Relaxed point defects in Cs2Ba4CuZn4Si25Ge4 (P1)

Each is one defect in a periodic cell, named by the atoms that it adds and removes. Nearby atoms may have rearranged, and its site needn't be the most stable one. Unless it was free, the lattice is the bulk crystal's, which may come from another functional.

One Cs vacancy (Ba8Cs3Cu2Ge8Si50Zn8), relaxed in r2SCAN:
79
Lattice="-5.3346 -5.3465 -7.6027 0.0134 -0.0056 -15.212 -0.0121 -21.3548 -15.2188" pbc="T T T"
Si -5.332 -25.491 -34.348
Si -1.983 -21.385 -31.854
Si -3.255 -23.352 -31.325
Zn -3.268 -19.37 -31.275
Si -5.319 -22.593 -30.35
Ba -2.72 -21.381 -28.558
Si -5.337 -23.392 -28.058
Si -3.335 -18.084 -27.553
Ge -3.289 -24.644 -27.507
Si -4.126 -16.027 -26.509
Ge -2.062 -19.328 -25.751
Si -2.059 -23.377 -25.705
Si -2.052 -12.691 -25.705
Si -3.299 -21.374 -25.187
Ba -5.322 -18.766 -24.695
Ba -5.3 -8.092 -24.69
Si -3.354 -16.004 -24.242
Zn -2.071 -18.018 -23.669
Si -2.136 -13.995 -23.673
Si -4.054 -21.42 -22.869
Si -4.042 -10.743 -22.863
Si -0.035 -14.771 -22.751
Cs -0.02 -10.679 -22.822
Cu -3.378 -23.468 -21.988
Cu -3.36 -12.797 -21.998
Si -3.355 -19.3 -21.929
Si -3.347 -8.63 -21.919
Si -5.3 -24.684 -21.407
Si -5.314 -18.015 -21.398
Si -5.284 -14.004 -21.406
Si -5.302 -7.344 -21.393
Ba -2.613 -15.992 -20.94
Si -0.015 -13.968 -20.46
Si 0.003 -7.372 -20.455
Ge -2.102 -23.404 -19.965
Ge -2.11 -12.722 -19.963
Si -2.002 -19.295 -19.941
Si -2 -8.626 -19.935
Si -5.337 -17.239 -19.128
Si -5.333 -14.791 -19.134
Si -5.324 -6.584 -19.122
Cs -5.337 -21.366 -19.033
Zn -0.003 -16.014 -19.019
Si -1.23 -21.371 -18.915
Si -1.239 -10.698 -18.913
Ge -3.271 -18.051 -18.136
Si -3.283 -14.003 -18.104
Ge -3.263 -7.389 -18.133
Si -3.262 -3.342 -18.098
Si -2.034 -16.006 -17.575
Si -2.02 -5.342 -17.572
Ba -0.022 -18.629 -17.086
Ba -0.019 -7.953 -17.085
Si -1.988 -10.703 -16.639
Si -3.261 -12.667 -16.108
Zn -3.269 -8.69 -16.059
Si -1.215 -16.043 -15.289
Si -1.197 -5.37 -15.284
Si 0.001 -10.681 -15.218
Si -5.321 -11.909 -15.137
Zn -1.996 -13.953 -14.374
Zn -1.974 -3.287 -14.363
Si -1.975 -18.107 -14.315
Si -1.954 -7.426 -14.304
Ba -2.724 -10.69 -13.347
Ge -3.303 -13.961 -12.294
Si -3.322 -7.396 -12.331
Zn -5.336 -10.68 -11.406
Si -4.105 -5.344 -11.291
Ge -2.055 -8.634 -10.534
Si -3.296 -10.685 -9.972
Si -3.349 -5.323 -9.021
Zn -2.072 -7.337 -8.451
Si -2.136 -3.311 -8.447
Si -5.33 -5.349 -7.603
Cs 0.001 -0.021 -7.605
Si -0.035 -4.09 -7.537
Ba -2.61 -5.319 -5.727
Si -0.003 -3.286 -5.244

One Ba vacancy (Ba7Cs4Cu2Ge8Si50Zn8), relaxed in r2SCAN:
79
Lattice="-5.3346 -5.3465 -7.6027 0.0134 -0.0056 -15.212 -0.0121 -21.3548 -15.2188" pbc="T T T"
Cs -5.316 -21.374 -34.218
Si -1.998 -21.385 -31.835
Si -3.246 -23.343 -31.308
Zn -3.25 -19.384 -31.235
Si -0.059 -21.364 -30.404
Si -5.275 -22.574 -30.322
Si -5.289 -23.381 -28.061
Si -5.311 -19.325 -28.07
Si -3.318 -18.102 -27.552
Ge -3.287 -24.632 -27.497
Si -0.022 -20.153 -26.759
Zn -5.247 -21.362 -26.674
Si -4.106 -16.034 -26.513
Ge -2.058 -19.329 -25.758
Si -2.076 -23.372 -25.713
Si -2.049 -12.691 -25.694
Si -3.28 -21.369 -25.206
Ba -5.299 -18.779 -24.713
Si -3.343 -16.004 -24.238
Zn -2.037 -18.015 -23.671
Si -2.12 -13.997 -23.661
Si -4.037 -21.407 -22.884
Si -4.046 -10.739 -22.856
Cs -0.013 -21.344 -22.82
Si -5.321 -16.031 -22.817
Cs -0.005 -10.7 -22.812
Si -0.011 -14.778 -22.734
Cu -3.382 -23.47 -21.992
Cu -3.356 -12.793 -21.982
Si -3.341 -19.298 -21.921
Si -3.371 -8.611 -21.906
Si -5.324 -24.701 -21.411
Si -5.302 -18.013 -21.394
Si -5.279 -14.009 -21.4
Ba -2.58 -16.001 -20.933
Si 0.002 -7.37 -20.449
Ge -2.071 -12.732 -19.961
Ge -2.118 -23.406 -19.949
Si -1.974 -19.292 -19.945
Si -2 -8.619 -19.931
Si -5.327 -17.246 -19.122
Si -5.328 -14.802 -19.128
Zn -0.001 -5.34 -19.009
Si -1.241 -21.372 -18.904
Si -1.222 -10.696 -18.909
Ge -3.258 -18.059 -18.134
Si -3.265 -14.016 -18.102
Ge -3.282 -7.376 -18.135
Si -3.296 -3.342 -18.087
Si -2.017 -16.016 -17.578
Si -2.034 -5.339 -17.568
Ba -0.029 -18.634 -17.093
Ba -0.013 -7.961 -17.087
Ba 0.008 -2.732 -17.07
Si -1.979 -10.708 -16.634
Si -3.252 -12.673 -16.105
Zn -3.273 -8.69 -16.059
Si -1.199 -16.046 -15.286
Si -1.21 -5.375 -15.282
Si -5.325 -11.92 -15.13
Zn -1.981 -13.955 -14.37
Zn -1.994 -3.265 -14.355
Si -1.969 -18.109 -14.31
Si -1.959 -7.437 -14.305
Si -0.01 -1.978 -13.781
Ba -2.724 -10.696 -13.34
Ge -3.298 -13.958 -12.29
Si -3.339 -7.405 -12.331
Si -0.02 -1.222 -11.528
Cs -0.005 -5.332 -11.427
Si -4.119 -5.346 -11.288
Ge -2.065 -8.645 -10.53
Si -3.308 -10.686 -9.964
Si -3.391 -5.332 -9.006
Si -2.145 -3.335 -8.466
Zn -2.085 -7.337 -8.445
Si -0.047 -4.097 -7.532
Ba -2.645 -5.314 -5.721
Si -0.021 -3.29 -5.24

One Cu vacancy (Ba8Cs4CuGe8Si50Zn8, net moment 1.7 μB), relaxed in r2SCAN:
79
Lattice="-5.3346 -5.3465 -7.6027 0.0134 -0.0056 -15.212 -0.0121 -21.3548 -15.2188" pbc="T T T"
Si -1.994 -21.377 -31.848
Si -3.262 -23.351 -31.314
Zn -3.265 -19.366 -31.258
Si -0.013 -21.357 -30.411
Si -5.322 -22.59 -30.33
Si -1.976 -18.123 -29.513
Si -0.015 -19.377 -29.008
Ba -2.742 -21.392 -28.54
Si -5.328 -19.336 -28.034
Ge -3.314 -24.645 -27.517
Si -3.326 -18.092 -27.52
Ge -3.287 -13.953 -27.492
Si -0.007 -20.133 -26.753
Cs 0.004 -16.017 -26.615
Si -4.107 -16.019 -26.494
Si -2.052 -23.383 -25.734
Ge -2.056 -19.335 -25.712
Si -2.05 -12.686 -25.683
Si -3.296 -21.384 -25.128
Ba -5.316 -8.103 -24.682
Ba -5.311 -23.97 -24.626
Si -3.343 -15.992 -24.221
Zn -2.073 -18.011 -23.646
Si -2.131 -13.974 -23.631
Si -4.123 -21.318 -22.857
Si -4.047 -10.746 -22.858
Cs -0.01 -21.358 -22.82
Si -5.333 -16.012 -22.809
Cs -0.025 -10.705 -22.812
Si -0.023 -14.773 -22.733
Cu -3.364 -12.784 -21.985
Si -3.357 -19.271 -21.906
Si -3.337 -8.624 -21.932
Si -5.319 -17.998 -21.386
Si -5.285 -13.987 -21.407
Si -5.295 -7.343 -21.397
Ba -2.61 -15.972 -20.931
Si -0.013 -18.035 -20.429
Si 0.003 -7.361 -20.45
Ge -2.161 -23.37 -20.018
Ge -2.077 -12.73 -19.974
Si -1.999 -19.29 -19.915
Si -1.989 -8.613 -19.939
Cs -5.261 -10.748 -19.136
Si -5.311 -6.564 -19.134
Zn -0.002 -16.02 -18.981
Si -1.249 -21.384 -18.914
Si -1.22 -10.691 -18.909
Ge -3.269 -18.048 -18.117
Si -3.27 -14.013 -18.1
Ge -3.257 -7.373 -18.134
Si -3.267 -3.325 -18.107
Si -2.027 -16.012 -17.558
Si -2.024 -5.326 -17.582
Ba -0.009 -13.377 -17.108
Ba 0 -7.935 -17.074
Si -1.982 -10.697 -16.634
Si -3.243 -12.675 -16.101
Zn -3.246 -8.678 -16.061
Si -1.244 -16.04 -15.264
Si -1.208 -5.359 -15.29
Si -5.314 -11.938 -15.134
Si -5.319 -9.478 -15.136
Zn -1.992 -13.94 -14.358
Zn -1.985 -3.279 -14.374
Si -1.973 -7.426 -14.327
Ba -2.728 -10.681 -13.34
Si -3.346 -7.4 -12.354
Si -0.004 -11.888 -11.51
Si -0.001 -9.445 -11.532
Si -4.136 -5.353 -11.312
Ge -2.072 -8.641 -10.541
Si -3.315 -10.682 -9.971
Si -3.376 -5.388 -9.052
Si -1.909 -3.587 -8.757
Zn -2.066 -7.363 -8.444
Ba -2.615 -5.253 -5.755
Si -0.046 -3.261 -5.252
Zn -0.016 -5.322 -3.815

One Zn vacancy (Ba8Cs4Cu2Ge8Si50Zn7, net moment 1 μB), relaxed in r2SCAN:
79
Lattice="-5.3346 -5.3465 -7.6027 0.0134 -0.0056 -15.212 -0.0121 -21.3548 -15.2188" pbc="T T T"
Si -5.327 -25.479 -34.368
Si -3.237 -23.351 -31.327
Zn -3.262 -19.373 -31.271
Si -5.314 -22.625 -30.379
Ba -2.844 -21.362 -28.476
Si -5.332 -23.467 -28.126
Si -3.364 -18.042 -27.596
Si -4.126 -16.026 -26.502
Ge -2.041 -19.317 -25.757
Si -2.057 -12.697 -25.704
Si -3.294 -10.7 -25.179
Si -3.059 -21.376 -24.983
Ba -5.337 -23.842 -24.776
Ba -5.322 -18.909 -24.813
Ba -5.295 -8.094 -24.681
Si -3.361 -16.027 -24.238
Zn -2.085 -18.026 -23.66
Si -2.153 -14.015 -23.681
Si -4.033 -10.744 -22.851
Si -4.056 -21.42 -22.804
Si -5.312 -16.055 -22.825
Si -0.053 -14.783 -22.823
Cs -0.124 -10.57 -22.818
Cu -3.369 -23.473 -22.004
Cu -3.361 -12.81 -21.996
Si -3.359 -19.289 -21.936
Si -3.345 -8.612 -21.926
Si -5.296 -24.675 -21.428
Si -5.308 -18.014 -21.417
Si -5.27 -14.033 -21.416
Si -5.307 -7.319 -21.404
Ba -2.49 -15.988 -20.837
Si -0.048 -13.728 -20.673
Si 0.001 -7.361 -20.447
Ge -2.084 -23.402 -19.987
Si -1.98 -19.324 -19.969
Ge -2.127 -12.703 -19.962
Si -1.996 -8.614 -19.936
Si -5.315 -6.568 -19.133
Cs -5.339 -21.38 -19.029
Cs -5.328 -10.688 -19.02
Si -1.225 -21.374 -18.909
Si -1.23 -10.696 -18.902
Ge -3.301 -18.104 -18.158
Si -3.331 -14.027 -18.07
Ge -3.251 -7.372 -18.125
Si -3.254 -3.339 -18.105
Si -2.005 -5.333 -17.572
Si -2.339 -16.039 -17.337
Ba -0.008 -7.954 -17.071
Si -1.988 -21.37 -16.637
Si -1.966 -10.718 -16.633
Si -3.253 -12.667 -16.102
Zn -3.249 -8.698 -16.054
Si -1.192 -5.369 -15.276
Si -0.025 -21.328 -15.223
Si -1.231 -16.05 -15.231
Cs -5.234 -5.399 -15.167
Si -5.324 -11.911 -15.132
Zn -1.993 -13.941 -14.378
Zn -1.967 -3.27 -14.371
Si -1.974 -18.128 -14.322
Si -1.947 -7.442 -14.31
Ba -2.723 -10.698 -13.349
Si -5.326 -8.65 -12.841
Ge -3.311 -13.962 -12.3
Si -3.322 -7.41 -12.333
Ge -3.28 -3.295 -12.298
Si -0.011 -11.915 -11.542
Si -0.009 -9.471 -11.547
Zn -5.332 -10.68 -11.403
Si -4.107 -5.346 -11.284
Ge -2.062 -8.652 -10.526
Si -2.008 -2.044 -10.473
Si -3.362 -5.309 -9.018
Zn -2.08 -7.327 -8.449
Si -2.124 -3.32 -8.436
Si -0.014 -4.096 -7.531
Ba -2.606 -5.303 -5.737

One Ge vacancy (Ba8Cs4Cu2Ge7Si50Zn8, net moment 1.1 μB), relaxed in r2SCAN:
79
Lattice="-5.3346 -5.3465 -7.6027 0.0134 -0.0056 -15.212 -0.0121 -21.3548 -15.2188" pbc="T T T"
Si -3.273 -23.339 -31.299
Zn -3.26 -19.379 -31.281
Si -5.327 -22.568 -30.349
Ba -2.716 -21.373 -28.572
Si -5.332 -23.383 -28.068
Si -3.339 -18.079 -27.559
Ge -3.288 -24.629 -27.515
Si -0.052 -20.179 -26.727
Zn -5.333 -21.355 -26.622
Si -4.109 -16.014 -26.513
Si -2.057 -23.37 -25.707
Ge -2.09 -19.324 -25.745
Si -3.314 -21.375 -25.174
Ba -5.313 -18.761 -24.694
Si -3.339 -15.99 -24.245
Zn -2.07 -18.012 -23.665
Si -2.134 -13.973 -23.665
Si -4.072 -21.382 -22.857
Si -4.019 -10.738 -22.865
Si -5.319 -16.019 -22.823
Si -0.031 -14.757 -22.758
Cs -0.012 -10.693 -22.824
Cs -0.154 -21.461 -22.691
Cu -3.441 -23.503 -22.158
Cu -3.354 -12.789 -21.992
Si -3.342 -19.277 -21.927
Si -3.329 -8.613 -21.945
Si -5.301 -24.683 -21.376
Si -5.31 -18.007 -21.403
Si -5.268 -14.003 -21.41
Si -5.28 -7.329 -21.419
Ba -2.6 -15.988 -20.946
Si -0.006 -13.971 -20.465
Ge -2.086 -12.725 -19.971
Si -1.986 -8.619 -19.953
Si -1.98 -19.308 -19.933
Si -5.331 -17.239 -19.13
Si -5.325 -14.796 -19.136
Cs -5.251 -21.413 -19.044
Si -1.207 -21.399 -18.987
Cs -5.323 -10.705 -19.021
Si -1.217 -10.692 -18.918
Ge -3.265 -7.42 -18.157
Ge -3.267 -18.049 -18.136
Si -3.268 -14.006 -18.104
Si -3.551 -3.641 -17.699
Si -2.027 -16.005 -17.571
Si -2.056 -5.385 -17.51
Ba -0.028 -18.633 -17.118
Ba 0.002 -7.942 -17.079
Ba -0.019 -2.722 -17.145
Si -1.968 -21.383 -16.71
Si -1.971 -10.697 -16.642
Si -3.249 -12.667 -16.105
Zn -3.244 -8.678 -16.055
Si -1.218 -16.038 -15.281
Si -1.156 -5.364 -15.256
Si -5.316 -11.9 -15.137
Si -5.332 -9.428 -15.128
Zn -1.993 -13.947 -14.37
Zn -1.961 -3.276 -14.369
Si -1.972 -18.117 -14.322
Si -1.94 -7.422 -14.312
Ba -2.707 -10.685 -13.354
Ge -3.307 -13.936 -12.294
Si -3.315 -7.394 -12.346
Si 0.005 -1.254 -11.544
Si -4.103 -5.329 -11.295
Si -2.065 -12.67 -10.492
Ge -2.056 -8.635 -10.535
Si -3.308 -10.668 -9.97
Si -3.332 -5.318 -9.024
Si -2.075 -3.336 -8.473
Zn -2.067 -7.327 -8.45
Si -5.317 -5.336 -7.61
Ba -2.601 -5.212 -5.697
Si 0 -3.244 -5.253
Si -0.019 -7.335 -5.242
Zn -0.009 -5.292 -3.814

One Si vacancy (Ba8Cs4Cu2Ge8Si49Zn8, net moment 0.7 μB), relaxed in r2SCAN:
79
Lattice="-5.3346 -5.3465 -7.6027 0.0134 -0.0056 -15.212 -0.0121 -21.3548 -15.2188" pbc="T T T"
Si -3.256 -23.352 -31.333
Zn -3.265 -19.377 -31.269
Si -5.334 -22.62 -30.358
Si -1.994 -18.132 -29.543
Ba -2.709 -21.4 -28.53
Si -5.323 -23.396 -28.074
Si -5.322 -19.277 -28.097
Si -3.308 -18.086 -27.529
Ge -3.294 -13.95 -27.476
Si -0.052 -20.105 -26.746
Si -4.117 -16.025 -26.502
Cs -0.067 -16.054 -26.45
Ge -2.226 -19.528 -25.775
Si -2.044 -12.692 -25.675
Si -3.286 -10.696 -25.171
Ba -5.254 -23.87 -24.677
Ba -5.274 -18.807 -24.679
Ba -5.293 -8.107 -24.69
Si -3.357 -16.028 -24.23
Zn -2.083 -18.116 -23.712
Si -2.146 -14.001 -23.641
Cs -0.07 -21.389 -22.879
Si -4.038 -10.748 -22.853
Si -0.033 -14.79 -22.759
Cs -0.032 -10.682 -22.811
Si -4.234 -21.462 -22.428
Cu -3.35 -23.468 -22.026
Cu -3.37 -12.797 -21.989
Si -3.328 -8.621 -21.939
Si -3.433 -19.329 -21.827
Si -5.296 -24.673 -21.436
Si -5.291 -13.996 -21.404
Si -5.291 -7.334 -21.421
Ba -2.653 -15.983 -20.986
Si 0.004 -7.359 -20.446
Ge -2.079 -23.401 -19.995
Ge -2.081 -12.732 -19.978
Si -1.982 -19.276 -19.917
Si -1.987 -8.618 -19.94
Si -5.332 -17.23 -19.105
Zn -0.11 -15.968 -19.13
Si -5.326 -14.792 -19.129
Cs -5.26 -10.769 -19.053
Si -5.308 -6.575 -19.149
Si -1.238 -21.369 -18.916
Si -1.22 -10.699 -18.91
Ge -3.248 -18.038 -18.117
Si -3.258 -14.007 -18.097
Ge -3.25 -7.373 -18.134
Si -3.281 -3.332 -18.119
Si -2.015 -5.323 -17.579
Si -2.017 -15.994 -17.532
Ba -0.011 -7.941 -17.071
Si -1.995 -21.373 -16.645
Si -1.978 -10.705 -16.639
Si -3.256 -12.66 -16.106
Zn -3.256 -8.682 -16.059
Si -1.193 -5.365 -15.289
Si -0.014 -21.339 -15.239
Si -1.307 -16.018 -15.207
Si -0.007 -10.674 -15.213
Si -5.319 -11.905 -15.132
Zn -2.034 -13.911 -14.354
Zn -1.969 -3.276 -14.41
Si -1.968 -7.428 -14.321
Si -0.015 -12.637 -13.775
Ba -2.727 -10.681 -13.332
Si -5.325 -8.653 -12.837
Si -3.325 -7.412 -12.335
Ge -3.289 -3.348 -12.346
Zn -5.331 -10.679 -11.401
Si -4.13 -5.365 -11.297
Si -1.905 -2.302 -10.606
Ge -2.055 -8.646 -10.523
Si -3.362 -5.313 -9.028
Zn -2.069 -7.327 -8.45
Si -2.089 -3.324 -8.483
Si -0.002 -4.093 -7.52
Ba -2.609 -5.305 -5.731
